Relaxed surfaces of MgNiAs (F-43m)

Miller indices refer to the conventional cell with roughly a = 5.7 Å. A slab's termination, or an adsorbate's site, needn't be the most stable one. Unless it was free, the lattice is the bulk crystal's, which may come from another functional.

A (110) slab (4 As, 4 Mg and 4 Ni atoms), relaxed in RPBE:
12
Lattice="4.1396 0 0 0 5.8543 0 0 0 20.5294" pbc="T T F"
Mg 0 2.93 7.034
As 0 0.117 7.192
Ni 2.07 1.279 7.303
Ni 0 4.438 9.039
As 2.07 2.941 9.095
Mg 2.07 0.003 9.441
Mg 0 2.93 11.088
As 0 0.014 11.435
Ni 2.07 1.51 11.49
Ni 0 4.206 13.226
As 2.07 3.044 13.338
Mg 2.07 0.003 13.496

A (110) slab (8 As, 8 Mg and 8 Ni atoms), relaxed in RPBE with the first 12 atoms held:
24
Lattice="4.1396 5.8543 0 -4.1396 5.8543 0 0 0 20.5294" pbc="T T F"
Mg 0 2.93 5.784
Mg 0 8.784 5.784
As 0 0.117 5.942
As 0 5.971 5.942
Ni -2.07 7.134 6.053
Ni 2.07 7.134 6.053
As -2.07 2.941 7.845
As 2.07 2.941 7.845
Ni 0 4.438 7.789
Ni 0 10.292 7.789
Mg -2.07 5.857 8.191
Mg 2.07 5.857 8.191
Mg 0 2.913 9.824
Mg 0 8.767 9.823
As 0 5.847 10.172
Ni -2.069 7.356 10.245
Ni 2.069 7.356 10.245
As 0 11.702 10.172
Ni 0 4.176 11.969
Ni 0 10.031 11.968
As -2.07 3.031 12.081
As 2.07 3.031 12.081
Mg -2.07 5.829 12.228
Mg 2.07 5.829 12.228
